Relaxed structures from a DFT study of interstitial O near the interface of amorphous Al2O3 on amorphous InGa3Zn2O8

They can include metastable forms and reference structures, such as a clean host or a free molecule. Learned potentials proposed many of the starting structures, and made any amorphous part.

A periodic cell (Al52Ga30In10O159Zn20), relaxed in r2SCAN:
271
Lattice="11 0 0 0 11 0 0 0 25.3497" pbc="T T T"
Ga 8.369 3.94 0.2
O 7.87 9.372 0.241
In 2.5 3.883 0.432
O 0.356 9.835 0.394
Zn 3.599 0.652 0.685
Zn 7.566 0.324 0.782
O 5.609 7.182 0.764
Ga 9.6 9.083 0.944
Ga 5.541 5.207 0.972
Ga 3.446 7.304 1.009
O 5.794 3.166 1.202
O 3.686 5.435 1.159
O 8.919 5.484 1.16
In 10.96 6.157 1.24
O 1.521 7.637 1.201
O 8.949 2.84 1.585
O 2.977 2.273 1.671
Zn 10.896 2.848 1.672
O 0.361 0.983 1.796
O 3.309 10.083 1.751
Zn 1.488 9.578 1.972
O 6.259 0.33 2.215
O 8.987 10.54 2.161
O 0.752 4.441 2.332
O 9.867 7.781 2.337
Ga 6.026 2.083 2.628
O 6 5.482 2.809
Zn 8.299 6.402 2.787
O 3.913 7.79 2.791
O 7.246 7.984 3.12
Ga 10.306 0.353 3.184
Zn 8.671 3.676 3.262
Ga 5.608 7.265 3.328
Ga 2.802 1.996 3.454
Ga 3.86 9.859 3.475
In 7.288 9.994 3.506
O 0.384 9.799 3.627
O 7.277 2.442 3.938
O 4.634 2.528 3.865
Zn 4.757 4.562 3.913
O 0.943 6.702 3.901
Ga 10.695 8.046 3.982
O 2.862 0.336 4.146
Ga 1.247 4.795 4.08
O 10.004 1.844 4.285
O 8.717 5.226 4.312
Zn 2.789 7.12 4.347
O 5.42 9.753 4.423
O 1.74 2.932 4.579
O 3.093 5.19 4.683
O 8.666 10.671 4.946
O 2.952 8.904 5.05
Zn 1.605 10.336 5.149
Ga 8.307 1.516 5.212
O 5.142 7.203 5.163
Ga 5.476 2.437 5.566
O 5.899 4.245 5.626
O 10.007 7.978 5.65
O 0.512 4.682 5.833
Zn 10.704 2.887 5.863
Ga 4.617 8.835 5.993
O 6.643 1.129 6.102
In 7.81 4.974 6.222
Zn 4.802 5.838 6.412
O 8.752 2.85 6.507
In 2.434 3.854 6.531
Zn 10.745 6.314 6.604
O 4.036 2.425 6.736
In 9.126 9.566 6.713
O 0.537 10.282 6.696
O 4.528 10.439 7.002
O 7.083 9.159 7.208
O 0.955 2.441 7.443
Ga 6.305 10.807 7.39
O 9.193 5.715 7.5
O 1.353 7.041 7.451
O 6.314 6.007 7.648
O 3.638 5.08 7.749
Zn 1.498 0.567 7.773
O 4.213 8.041 7.801
Ga 0.858 8.725 7.769
O 8.851 0.244 8.101
Ga 4.437 1.918 8.451
In 8.04 2.217 8.492
O 10.123 8.817 8.471
O 6.124 1.172 8.694
Zn 2.886 6.693 8.707
Ga 3.857 9.785 8.688
In 6.183 7.821 8.777
O 3.146 0.736 8.899
Ga 5.451 4.828 8.944
O 2.018 9.542 8.888
O 7.128 3.997 9.088
Ga 0.373 2.74 9.209
Zn 8.774 5.133 9.272
O 9.656 3.227 9.54
O 5.497 9.709 9.627
O 0.248 0.88 9.721
O 4.504 3.296 9.661
O 1.612 3.966 9.816
Ga 9.584 10.951 9.811
Ga 9.512 7.908 9.932
O 4.861 6.299 9.959
O 7.786 7.322 9.978
Zn 1.907 0.05 10.368
O 10.065 6.231 10.39
Zn 6.299 0.247 10.563
O 8.202 1.024 10.573
O 2.102 6.937 10.609
Ga 3.082 3.357 10.814
O 9.8 9.485 10.99
In 0.752 5.401 11.196
O 3.014 9.809 11.295
O 2.449 1.76 11.495
In 9.16 2.616 11.675
Zn 7.854 6.323 11.736
Ga 4.445 6.377 11.759
Ga 2.2 8.304 11.877
O 5.313 1.044 12.04
O 3.529 4.688 12.03
O 0.004 3.546 12.067
O 8.198 4.471 12.127
O 6.088 6.918 12.403
Zn 3.673 0.182 12.505
O 10.284 1.061 12.799
Ga 1.058 1.566 12.759
Ga 9.863 9.132 12.848
O 3.501 7.49 12.959
O 8.516 7.853 12.961
O 0.642 8.358 12.985
O 0.67 5.673 13.296
Ga 6.187 1.884 13.383
O 1.962 0.065 13.462
Ga 6.754 8.26 13.525
O 8.031 2.129 13.612
O 5.986 3.694 13.66
Al 0.163 4.087 13.845
Zn 4.102 4.145 13.755
Al 7.83 4.11 13.818
O 6.586 10.057 13.757
O 1.376 2.799 14.026
Al 0.725 7.097 14.273
O 9.717 10.042 14.44
Ga 9.453 0.959 14.57
O 9.538 4.047 14.582
O 7.506 5.631 14.773
Al 3.765 7.531 14.793
O 4.216 5.73 14.994
O 5.528 1.38 15.093
O 5.778 7.639 15.074
O 3.404 9.334 15.068
Al 2.031 10.498 15.103
O 2.118 6.853 15.268
O 10.357 7.31 15.329
Al 6.497 10.867 15.293
O 3.319 3.458 15.496
Al 5.889 5.812 15.605
Al 8.793 6.519 15.704
Al 1.513 2.535 15.8
O 0.852 4.327 15.843
Al 2.557 5.167 15.842
O 8.084 0.4 15.903
O 10.565 1.933 15.869
O 2.325 0.972 16.02
Al 9.977 9.022 15.955
O 0.718 9.681 16.009
Al 4.828 2.724 16.135
O 8.287 8.237 16.067
Al 9.854 3.595 16.368
O 5.858 4.149 16.464
O 5.775 9.835 16.5
Al 6.617 8.237 16.715
Al 4.107 9.391 16.712
O 8.159 2.905 16.949
O 9.04 5.215 16.918
O 4.118 7.681 17.011
O 6.732 6.398 17.16
Al 7.372 4.454 17.357
Al 8.052 1.243 17.465
O 4.382 1.971 17.623
O 2.663 5.332 17.59
O 2.968 10.231 17.637
O 1.635 2.606 17.744
Al 1.214 9.665 17.738
Al 2.76 1.057 17.89
Al 2.94 7.009 18.134
O 10.262 9.158 18.059
O 10.416 3.51 18.181
O 1.487 8.004 18.207
O 6.614 0.663 18.314
Al 1.28 4.377 18.327
O 6.928 8.575 18.438
O 9.451 0.852 18.477
Al 0.017 1.84 18.519
O 0.212 5.782 18.527
O 0.988 0.246 18.56
Al 9.562 5.111 18.923
Al 7.333 6.873 18.91
Al 10.848 7.48 18.925
O 7.599 4.82 19.08
O 9.083 6.918 19.061
Al 5.198 1.603 19.172
Al 6.463 10.103 19.336
Al 9.546 10.277 19.331
O 3.483 0.983 19.643
O 4.82 9.395 19.652
O 3.518 6.845 19.777
O 6.017 6.481 20.041
O 5.964 2.975 20.1
O 1.952 4.297 20.066
O 0.59 1.928 20.223
O 8.037 10.108 20.2
Al 1.068 0.18 20.471
Al 6.205 4.756 20.507
O 5.782 0.506 20.602
O 9.917 4.789 20.642
O 0.315 7.534 20.64
Al 4.984 7.869 20.627
O 2.215 9.795 20.604
O 10.555 10.289 20.743
Al 3.884 10.535 20.664
Al 3.015 5.536 20.826
Al 1.368 3.074 21.244
Al 6.574 1.876 21.438
O 4.437 4.648 21.41
Al 0.157 5.891 21.52
Al 1.837 8.19 21.526
O 8.235 2.644 21.619
O 6.334 8.571 21.623
O 1.896 6.296 21.949
O 3.688 8.22 21.895
Al 7.682 9.576 21.854
O 7.24 4.987 22.01
O 9.266 1.716 22.128
Al 8.967 4.443 22.126
O 1.057 0.431 22.28
O 2.75 2.471 22.254
O 0.503 4.047 22.397
O 3.998 10.967 22.484
Al 10.725 10.161 22.585
Al 4.191 3.425 22.674
O 9.824 6.125 22.688
O 9.165 9.074 22.689
O 7.161 0.086 22.848
O 5.709 2.505 22.842
Al 2.541 0.84 23.047
O 0.914 8.833 23.047
Al 6.619 5.79 23.464
O 5.04 6.386 23.493
Al 4.277 7.918 23.499
Al 5.441 10.797 23.542
Al 8.573 1.061 23.607
Al 9.293 7.514 23.555
O 9.281 3.914 23.908
O 10.073 0.234 24.068
Al 0.054 3.909 24.058
O 7.636 7.121 24.07
O 5.446 9.144 24.172
O 4.089 3.476 24.435
O 2.163 0.535 24.708
O 2.959 8.028 24.663
Al 5.765 2.597 24.766
O 6.674 4.567 24.823
Al 1.137 8.378 24.8
O 5.173 0.872 24.907
O 7.614 1.863 24.854
O 0.934 5.104 25.007
O 10.335 7.712 24.982
O 0.481 2.526 25.061
Al 6.641 8.203 25.104
Al 0.466 0.679 25.297

A periodic cell (Al52Ga30In10O159Zn20), relaxed in r2SCAN:
271
Lattice="11 0 0 0 11 0 0 0 25.3497" pbc="T T T"
Al 0.533 0.711 -0.001
O 7.846 9.368 0.245
Ga 8.321 3.937 0.273
O 0.367 9.865 0.396
Zn 7.361 0.269 0.549
In 2.509 3.889 0.452
Zn 3.644 0.653 0.693
O 5.601 7.189 0.748
Ga 5.542 5.226 0.96
Ga 3.452 7.319 1.004
Ga 9.594 9.115 0.951
O 8.936 5.501 1.108
O 5.853 3.187 1.188
O 3.689 5.447 1.161
In 10.975 6.188 1.243
O 1.53 7.665 1.206
O 8.997 2.855 1.61
O 3.031 2.275 1.676
Zn 10.933 2.871 1.719
O 0.409 1.012 1.831
O 3.324 10.088 1.752
Zn 1.501 9.582 1.981
O 6.272 0.339 2.167
O 9.023 10.531 2.161
O 0.799 4.472 2.321
O 9.877 7.778 2.334
Ga 6.056 2.084 2.612
O 6.017 5.493 2.795
Zn 8.308 6.384 2.775
O 3.931 7.796 2.788
O 7.267 7.984 3.092
Ga 10.318 0.352 3.188
Zn 8.719 3.626 3.324
Ga 5.629 7.277 3.325
In 7.323 10.007 3.438
Ga 2.832 1.995 3.455
Ga 3.888 9.865 3.474
O 0.407 9.801 3.637
O 7.29 2.415 3.946
O 4.664 2.53 3.856
Zn 4.785 4.565 3.909
O 0.963 6.715 3.904
Ga 10.704 8.051 3.98
Ga 1.28 4.81 4.08
O 2.89 0.338 4.154
O 10.008 1.856 4.285
O 8.727 5.22 4.306
Zn 2.81 7.134 4.346
O 5.463 9.758 4.398
O 1.765 2.945 4.565
O 3.121 5.204 4.683
O 8.675 10.664 4.937
O 2.994 8.91 5.051
Ga 8.315 1.496 5.232
O 5.186 7.208 5.162
Zn 1.637 10.33 5.156
Ga 5.495 2.431 5.563
O 5.911 4.243 5.62
O 10.013 7.969 5.647
O 0.528 4.685 5.824
Zn 10.703 2.901 5.873
Ga 4.671 8.844 5.984
O 6.659 1.134 6.134
In 7.81 4.981 6.222
Zn 4.802 5.846 6.406
O 8.761 2.848 6.509
In 2.445 3.848 6.529
Zn 10.754 6.31 6.605
O 4.048 2.424 6.728
In 9.113 9.547 6.702
O 0.548 10.278 6.691
O 4.551 10.442 6.996
O 7.073 9.14 7.198
O 0.957 2.445 7.44
Ga 6.326 10.802 7.422
O 9.2 5.708 7.497
O 1.354 7.041 7.457
O 6.313 6 7.647
O 3.642 5.08 7.743
Zn 1.491 0.569 7.77
O 4.223 8.038 7.79
Ga 0.856 8.726 7.771
O 8.817 0.228 8.094
Ga 4.435 1.912 8.446
In 8.034 2.217 8.493
O 10.117 8.822 8.47
O 6.119 1.175 8.713
Zn 2.891 6.696 8.707
Ga 3.861 9.779 8.668
In 6.179 7.81 8.782
O 3.14 0.728 8.885
Ga 5.443 4.822 8.941
O 2.026 9.524 8.894
O 7.124 3.996 9.088
Ga 0.368 2.734 9.209
Zn 8.772 5.132 9.273
O 9.652 3.22 9.538
O 5.503 9.711 9.613
O 0.242 0.864 9.698
O 4.493 3.289 9.657
O 1.609 3.955 9.816
Ga 9.574 10.939 9.8
Ga 9.512 7.9 9.931
O 4.855 6.292 9.957
O 7.79 7.3 9.973
Zn 1.908 0.039 10.362
O 10.081 6.227 10.373
Zn 6.29 0.248 10.574
O 8.2 1.017 10.569
O 2.123 6.924 10.623
Ga 3.075 3.341 10.817
O 9.787 9.477 10.987
In 0.756 5.393 11.198
O 3.009 9.801 11.303
O 2.435 1.743 11.493
In 9.151 2.61 11.676
Zn 7.828 6.316 11.74
Ga 4.415 6.373 11.757
Ga 2.192 8.301 11.889
O 5.299 1.035 12.049
O 3.517 4.675 12.032
O 10.992 3.542 12.064
O 8.183 4.465 12.124
O 6.064 6.918 12.396
Zn 3.663 0.167 12.521
O 10.273 1.051 12.799
Ga 1.048 1.547 12.764
Ga 9.845 9.121 12.847
O 3.485 7.482 12.974
O 8.494 7.847 12.959
O 0.624 8.347 12.982
O 0.664 5.663 13.294
Ga 6.173 1.872 13.395
O 1.949 0.05 13.473
Ga 6.731 8.25 13.53
O 8.018 2.12 13.611
O 5.972 3.684 13.661
Al 0.152 4.078 13.844
Zn 4.089 4.136 13.759
Al 7.815 4.101 13.816
O 6.562 10.046 13.767
O 1.366 2.789 14.022
Al 0.71 7.087 14.272
O 9.7 10.032 14.438
Ga 9.436 0.949 14.571
O 9.524 4.042 14.576
O 7.488 5.619 14.774
Al 3.748 7.523 14.813
O 4.196 5.718 15
O 5.51 1.368 15.103
O 5.764 7.624 15.082
O 3.39 9.327 15.079
Al 2.015 10.485 15.117
O 2.097 6.845 15.274
O 10.337 7.3 15.321
Al 6.478 10.853 15.306
O 3.3 3.447 15.5
Al 5.871 5.796 15.61
Al 8.778 6.506 15.703
Al 1.496 2.528 15.798
O 0.831 4.319 15.832
Al 2.537 5.158 15.842
O 8.069 0.386 15.903
O 10.55 1.925 15.864
O 2.306 0.965 16.024
Al 9.957 9.011 15.952
O 0.695 9.666 16.019
Al 4.806 2.709 16.147
O 8.271 8.223 16.073
Al 9.838 3.586 16.362
O 5.839 4.133 16.466
O 5.758 9.816 16.512
Al 6.603 8.218 16.724
Al 4.088 9.38 16.73
O 8.146 2.894 16.934
O 9.025 5.206 16.918
O 4.086 7.664 17.004
O 6.714 6.376 17.168
Al 7.356 4.438 17.356
Al 8.03 1.235 17.465
O 4.357 1.962 17.637
O 2.636 5.324 17.59
O 2.938 10.221 17.639
O 1.611 2.603 17.741
Al 1.184 9.652 17.751
Al 2.73 1.05 17.895
Al 2.915 6.999 18.14
O 10.24 9.149 18.083
O 10.396 3.507 18.181
O 1.462 7.996 18.238
O 6.595 0.654 18.305
Al 1.261 4.371 18.334
O 6.907 8.548 18.447
O 9.432 0.852 18.477
Al 10.995 1.835 18.515
O 0.194 5.777 18.544
O 0.959 0.24 18.557
Al 9.543 5.098 18.916
Al 7.306 6.848 18.925
Al 10.816 7.473 18.95
O 7.589 4.777 19.082
O 9.055 6.896 19.072
Al 5.174 1.597 19.188
Al 6.426 10.082 19.329
Al 9.52 10.284 19.345
O 3.413 0.984 19.648
O 4.777 9.348 19.62
O 3.505 6.824 19.774
O 1.943 4.294 20.068
O 5.999 6.427 20.052
O 0.576 1.932 20.214
O 5.967 2.902 20.166
O 8.004 10.124 20.197
Al 1.058 0.181 20.465
O 5.678 0.443 20.547
Al 6.194 4.688 20.515
O 9.903 4.792 20.648
Al 4.976 7.843 20.618
O 2.188 9.786 20.608
Al 3.871 10.524 20.64
O 0.259 7.522 20.68
Al 3.004 5.533 20.834
O 10.536 10.3 20.755
Al 1.375 3.061 21.234
O 4.422 4.64 21.416
Al 6.565 1.689 21.541
Al 0.141 5.874 21.543
Al 1.805 8.2 21.537
O 6.344 8.541 21.593
O 8.198 2.618 21.672
O 3.67 8.207 21.887
Al 7.635 9.636 21.872
O 9.265 1.639 22.003
O 7.245 4.964 22.018
O 1.875 6.295 21.956
Al 8.95 4.402 22.091
O 1.034 0.46 22.278
O 2.74 2.479 22.267
O 0.503 4.035 22.391
O 3.954 10.959 22.48
Al 10.68 10.224 22.604
O 6.979 0.141 22.695
Al 4.185 3.423 22.681
O 9.134 9.128 22.735
O 9.813 6.034 22.788
O 5.685 2.505 22.856
Al 2.523 0.845 23.041
O 0.882 8.869 23.053
Al 6.615 5.809 23.441
O 5.029 6.383 23.494
Al 4.262 7.915 23.488
Al 5.406 10.791 23.507
Al 9.292 7.528 23.551
Al 8.991 1.717 23.738
O 9.336 3.617 23.9
O 7.632 7.135 24.046
O 10.146 0.435 24.133
Al 0.128 3.958 24.068
O 5.434 9.142 24.157
O 4.096 3.478 24.451
O 2.204 0.553 24.716
Al 5.777 2.606 24.742
O 2.949 8.037 24.655
O 7.62 1.937 24.838
O 6.704 4.599 24.806
Al 1.132 8.408 24.8
O 5.245 0.844 24.928
O 0.955 5.175 24.997
O 10.327 7.744 24.984
O 0.589 2.596 25.105
Al 6.63 8.201 25.083

A periodic cell (Al52Ga30In10O159Zn20), relaxed in r2SCAN:
271
Lattice="11 0 0 0 11 0 0 0 25.3497" pbc="T T T"
O 7.88 9.402 0.194
O 0.264 9.928 0.241
In 2.501 3.928 0.414
Ga 8.061 3.787 0.619
Zn 7.575 0.34 0.688
Zn 3.609 0.694 0.66
O 5.655 7.287 0.754
Ga 5.539 5.395 0.899
Ga 9.582 9.099 0.925
Ga 3.352 7.381 1.009
O 3.688 5.518 1.092
O 6.082 3.181 1.228
In 10.901 6.178 1.249
O 1.465 7.752 1.188
O 8.848 5.356 1.423
Zn 10.866 2.91 1.595
O 0.373 1.026 1.711
O 3.075 2.339 1.65
O 3.284 10.116 1.697
O 8.95 2.67 1.812
Zn 1.421 9.763 1.863
O 8.984 10.554 2.138
O 6.292 0.338 2.171
O 0.761 4.463 2.302
O 9.841 7.796 2.327
Ga 6.091 2.065 2.665
O 5.958 5.534 2.77
O 3.889 7.836 2.769
Zn 8.279 6.395 2.951
Ga 10.29 0.434 3.105
O 7.248 7.99 3.201
Ga 5.585 7.311 3.311
Ga 2.84 2.028 3.425
Ga 3.821 9.865 3.431
Zn 8.765 3.62 3.453
In 7.283 10.011 3.481
O 0.364 9.863 3.566
O 4.667 2.538 3.848
Zn 4.776 4.576 3.899
O 0.944 6.719 3.863
Ga 10.722 8.095 3.939
O 2.837 0.356 4.087
O 7.25 2.418 4.062
Ga 1.258 4.808 4.057
O 10.009 1.824 4.336
O 8.719 5.204 4.446
Zn 2.783 7.143 4.354
O 5.389 9.786 4.382
O 1.762 2.949 4.545
O 3.099 5.206 4.66
O 2.918 8.94 5.033
O 8.621 10.644 4.97
O 5.083 7.237 5.14
Zn 1.57 10.382 5.105
Ga 8.323 1.469 5.292
Ga 5.537 2.452 5.553
O 5.89 4.277 5.626
O 10.041 7.991 5.616
O 0.528 4.685 5.813
Zn 10.704 2.906 5.897
Ga 4.592 8.874 5.968
O 6.664 1.148 6.211
In 7.786 4.963 6.332
Zn 4.784 5.87 6.394
In 2.457 3.845 6.499
O 8.781 2.834 6.551
Zn 10.736 6.313 6.564
O 4.066 2.427 6.713
In 9.097 9.522 6.706
O 0.534 10.293 6.674
O 4.53 10.449 7.006
O 7.063 9.132 7.217
O 0.968 2.447 7.442
O 1.352 7.041 7.417
Ga 6.306 10.785 7.446
O 9.215 5.747 7.542
O 6.288 6.031 7.639
O 3.639 5.081 7.739
Ga 0.855 8.727 7.727
Zn 1.497 0.564 7.757
O 4.193 8.045 7.79
O 8.82 0.205 8.109
Ga 4.434 1.908 8.432
In 8.02 2.182 8.506
O 10.124 8.796 8.451
Zn 2.866 6.697 8.689
Ga 3.839 9.775 8.679
O 6.103 1.153 8.75
In 6.163 7.815 8.789
O 3.131 0.736 8.887
Ga 5.417 4.824 8.913
O 2 9.537 8.874
O 7.117 4 8.979
Ga 0.366 2.728 9.205
Zn 8.792 5.098 9.289
O 9.644 3.207 9.545
O 4.495 3.286 9.648
O 5.481 9.7 9.622
O 0.234 0.868 9.712
O 1.605 3.947 9.822
Ga 9.577 10.926 9.809
Ga 9.508 7.883 9.906
O 4.857 6.287 9.958
O 7.776 7.323 9.983
Zn 1.896 0.035 10.354
O 10.042 6.216 10.431
Zn 6.283 0.227 10.585
O 8.199 1.001 10.582
O 2.088 6.92 10.595
Ga 3.079 3.332 10.81
O 9.802 9.456 10.978
In 0.75 5.383 11.195
O 3.002 9.791 11.284
O 2.447 1.733 11.495
In 9.164 2.584 11.681
Zn 7.871 6.302 11.728
Ga 4.454 6.349 11.761
Ga 2.202 8.28 11.868
O 3.535 4.662 12.027
O 5.304 1.016 12.063
O 10.997 3.527 12.066
O 8.18 4.435 12.116
O 6.097 6.881 12.408
Zn 3.664 0.15 12.508
O 10.287 1.03 12.796
Ga 1.061 1.53 12.762
Ga 9.865 9.097 12.833
O 3.506 7.469 12.953
O 8.523 7.817 12.97
O 0.644 8.329 12.979
O 0.687 5.643 13.294
Ga 6.19 1.847 13.401
O 1.958 0.031 13.47
Ga 6.76 8.223 13.53
O 8.035 2.098 13.619
O 5.987 3.657 13.671
Zn 4.104 4.109 13.749
Al 0.168 4.06 13.839
Al 7.825 4.081 13.813
O 6.589 10.02 13.763
O 1.382 2.774 14.018
Al 0.732 7.07 14.265
O 9.717 10.007 14.428
Ga 9.453 0.922 14.565
O 9.539 4.031 14.574
O 7.503 5.592 14.782
Al 3.771 7.506 14.793
O 4.217 5.699 14.984
O 5.533 1.341 15.11
O 5.789 7.603 15.081
O 3.411 9.308 15.072
Al 2.031 10.463 15.113
O 2.123 6.83 15.263
O 10.361 7.275 15.32
Al 6.5 10.825 15.301
O 3.321 3.425 15.493
Al 5.885 5.778 15.611
Al 8.801 6.479 15.697
O 10.566 1.905 15.849
Al 1.515 2.509 15.791
O 0.858 4.299 15.836
Al 2.561 5.14 15.827
O 8.09 0.356 15.905
Al 9.977 8.987 15.936
O 2.321 0.945 16.018
O 0.709 9.649 16.019
Al 4.824 2.686 16.142
O 8.295 8.196 16.077
Al 9.847 3.555 16.353
O 5.848 4.115 16.472
O 5.782 9.793 16.511
Al 6.624 8.197 16.729
Al 4.112 9.36 16.722
O 8.152 2.868 16.93
O 9.042 5.18 16.919
O 4.121 7.646 16.996
O 6.731 6.354 17.176
Al 7.368 4.415 17.354
Al 8.044 1.208 17.463
O 4.375 1.927 17.628
O 2.673 5.306 17.573
O 2.953 10.197 17.626
O 1.633 2.578 17.742
Al 1.204 9.628 17.753
Al 2.75 1.021 17.886
Al 2.949 6.979 18.125
O 10.273 9.125 18.094
O 10.411 3.477 18.162
O 1.491 7.965 18.218
O 6.616 0.618 18.32
Al 1.302 4.349 18.312
O 9.456 0.835 18.464
Al 0.018 1.821 18.522
O 0.226 5.744 18.536
O 6.944 8.527 18.454
O 0.985 0.229 18.561
Al 9.577 5.069 18.886
Al 7.34 6.828 18.926
Al 10.849 7.442 18.942
O 7.601 4.747 19.085
O 9.088 6.855 19.068
Al 5.188 1.542 19.173
Al 9.551 10.268 19.33
Al 6.461 10.045 19.363
O 3.45 0.937 19.647
O 4.797 9.339 19.6
O 3.561 6.802 19.751
O 2.001 4.267 20.033
O 5.977 2.891 20.111
O 6.044 6.428 20.073
O 0.576 1.929 20.239
O 8.05 10.112 20.203
Al 1.097 0.171 20.459
Al 6.167 4.683 20.494
O 5.734 0.421 20.582
O 9.919 4.682 20.619
Al 4.997 7.837 20.608
O 2.197 9.748 20.578
O 0.281 7.489 20.659
Al 3.884 10.471 20.657
Al 3.035 5.519 20.81
O 10.542 10.346 20.752
Al 1.443 3.056 21.227
Al 6.587 1.742 21.445
O 4.451 4.621 21.402
Al 1.82 8.166 21.521
O 6.361 8.595 21.548
Al 0.172 5.818 21.553
O 8.293 2.226 21.712
Al 8.826 4.022 21.809
O 1.929 6.305 21.915
O 3.702 8.224 21.869
Al 7.703 9.595 21.869
O 7.253 4.843 21.983
O 2.812 2.442 22.226
O 1.112 0.415 22.257
O 0.665 4.085 22.388
O 4.014 10.938 22.483
Al 10.713 10.195 22.573
Al 4.224 3.404 22.676
O 9.187 9.067 22.698
O 7.17 0.139 22.806
O 5.727 2.474 22.831
O 9.964 6.04 22.804
Al 2.582 0.833 23.029
O 0.893 8.837 23.027
Al 8.574 1.467 23.394
O 9.35 3.321 23.434
Al 6.687 5.767 23.421
O 5.116 6.42 23.441
Al 9.353 7.476 23.523
Al 4.289 7.925 23.478
Al 5.471 10.821 23.527
O 10.03 0.501 23.826
Al 0.097 4.108 24.034
O 7.679 7.118 24.015
O 5.475 9.157 24.113
O 4.12 3.47 24.445
O 9.348 4.227 24.605
O 2.952 8.046 24.631
O 2.163 0.6 24.687
O 7.624 1.956 24.842
Al 5.785 2.616 24.752
O 6.626 4.619 24.824
Al 1.108 8.397 24.775
O 5.209 0.885 24.91
O 0.553 2.666 25.026
O 1.011 5.252 25.014
O 10.315 7.705 25.007
Al 6.68 8.225 25.029
Al 0.443 0.8 25.178
